Relaxed structures: P63/mmc Os(10-10) on P63/mmc VP(10-10)

5 cells of Os(10-10) on 3 of VP(10-10), with [2-423] along [1-21-3]; the film is strained by +2.6% and −3.5% in the plane and +0.3% along its normal. The learned potential PET-MAD placed the film on the substrate, for up to three pairs of terminations. DFT then relaxed up to 6 Å on each side of the interface, with the rest of the substrate held and the rest of the film rigid, and the same atoms of each slab alone.

The interface (Os50P30V30), relaxed in r2SCAN+rVV10:
110
Lattice="3.1373 6.1953 0 -6.2745 6.1953 0 0 0 38.4" pbc="T T F"
P -4.709 7.744 7.128
P -1.572 7.744 7.128
P 1.565 7.744 7.128
V -0.005 0.105 8.194
V -0.004 2.99 8.195
V -3.142 6.3 8.194
V -0.005 6.3 8.194
V -3.141 9.186 8.195
V -0.004 9.186 8.195
P -1.571 4.646 8.875
P 1.567 4.646 8.875
P -1.571 10.842 8.875
P 0 1.548 9.959
P -3.137 7.743 9.959
P 0 7.743 9.959
V -1.57 3.119 10.792
V 1.567 3.119 10.792
V -4.708 6.171 10.791
V -1.571 6.171 10.791
V 1.567 6.171 10.791
V -1.57 9.315 10.792
P -3.138 4.646 11.694
P -0.001 4.646 11.694
P -3.138 10.842 11.694
P -1.569 1.549 12.587
P -4.706 7.744 12.587
P -1.569 7.744 12.587
V 0 0 13.493
V -3.137 3.098 13.493
V 0 3.098 13.493
V -3.137 6.195 13.493
V 0 6.195 13.493
V -3.137 9.293 13.493
P -4.706 4.646 14.398
P -1.569 4.646 14.398
P 1.569 4.647 14.398
P 0.002 1.539 15.301
P -3.137 7.744 15.304
P 0 7.755 15.301
V -1.569 3.085 16.213
V -4.702 6.184 16.201
V -1.567 6.206 16.207
V 1.571 6.208 16.213
V -4.706 9.283 16.208
V -1.571 9.305 16.201
P 0.001 4.647 17.035
P -3.113 4.642 17.114
P -3.16 10.846 17.115
P -4.737 7.706 18.019
P -1.536 7.784 18.018
P -1.567 1.55 18.076
V -0.02 3.092 18.829
V 0.023 6.203 18.829
V -3.09 6.25 18.867
V -3.183 9.238 18.869
V -3.098 3.065 19.081
V 3.1 6.229 19.082
P -4.705 4.646 19.381
P 1.475 4.638 19.751
P -1.473 4.658 19.752
Os -1.568 1.555 20.947
Os 0.972 2.738 21.104
Os -0.973 6.567 21.101
Os -3.397 5.21 21.182
Os -2.878 10.289 21.183
Os -5.64 6.547 21.933
Os -3.138 7.749 21.909
Os -0.634 8.952 21.933
Os -1.217 4.024 21.988
Os 1.217 5.282 21.986
Os -0.314 2.162 23.495
Os -4.706 4.652 23.535
Os -2.202 5.891 23.541
Os 0.314 7.143 23.496
Os -4.073 9.609 23.541
Os -2.513 3.404 24.275
Os 0 4.652 24.277
Os 2.513 5.901 24.275
Os -4.384 7.135 24.271
Os -1.89 8.365 24.271
Os -1.569 1.555 25.874
Os 0.935 2.789 25.875
Os -3.449 5.272 25.878
Os -0.935 6.515 25.875
Os -2.825 10.228 25.878
Os -1.255 4.033 26.666
Os 1.255 5.272 26.666
Os -5.647 6.511 26.666
Os -3.137 7.75 26.666
Os -0.627 8.989 26.666
Os -0.314 2.174 28.27
Os -4.706 4.652 28.27
Os -2.196 5.891 28.27
Os 0.314 7.13 28.27
Os -4.078 9.608 28.27
Os -2.508 3.412 29.06
Os 0.002 4.651 29.06
Os 2.512 5.89 29.06
Os -4.39 7.13 29.06
Os -1.88 8.368 29.06
Os -1.565 1.556 30.625
Os 0.945 2.795 30.625
Os -3.448 5.273 30.625
Os -0.938 6.512 30.625
Os -2.82 10.229 30.625
Os -1.251 4.035 31.299
Os 1.259 5.274 31.299
Os -5.643 6.513 31.299
Os -3.134 7.752 31.299
Os -0.624 8.991 31.299

The strained slab of P63/mmc Os(10-10) alone (Os50), relaxed in r2SCAN+rVV10:
50
Lattice="3.1373 6.1953 0 -6.2745 6.1953 0 0 0 24" pbc="T T F"
Os -1.571 1.56 6.936
Os 0.939 2.799 6.936
Os -3.453 5.277 6.936
Os -0.943 6.516 6.936
Os -2.826 10.234 6.936
Os -1.257 4.038 7.644
Os 1.253 5.277 7.644
Os -5.649 6.516 7.644
Os -3.139 7.756 7.644
Os -0.629 8.995 7.644
Os -0.315 2.18 9.229
Os -4.708 4.658 9.229
Os -2.198 5.897 9.229
Os 0.312 7.136 9.229
Os -4.08 9.614 9.229
Os -2.511 3.419 9.994
Os -0.002 4.658 9.994
Os 2.508 5.897 9.994
Os -4.394 7.136 9.994
Os -1.884 8.375 9.994
Os -1.571 1.56 11.597
Os 0.939 2.799 11.597
Os -3.453 5.277 11.597
Os -0.943 6.516 11.597
Os -2.826 10.234 11.597
Os -1.257 4.038 12.388
Os 1.253 5.277 12.388
Os -5.649 6.516 12.388
Os -3.14 7.756 12.388
Os -0.63 8.995 12.388
Os -0.316 2.18 13.992
Os -4.708 4.658 13.992
Os -2.198 5.897 13.992
Os 0.312 7.136 13.992
Os -4.08 9.614 13.992
Os -2.51 3.418 14.782
Os 0 4.657 14.782
Os 2.51 5.896 14.782
Os -4.392 7.135 14.782
Os -1.883 8.374 14.782
Os -1.568 1.561 16.347
Os 0.942 2.8 16.347
Os -3.45 5.279 16.347
Os -0.94 6.518 16.347
Os -2.822 10.235 16.347
Os -1.253 4.041 17.021
Os 1.257 5.28 17.021
Os -5.645 6.519 17.021
Os -3.136 7.758 17.021
Os -0.626 8.997 17.021
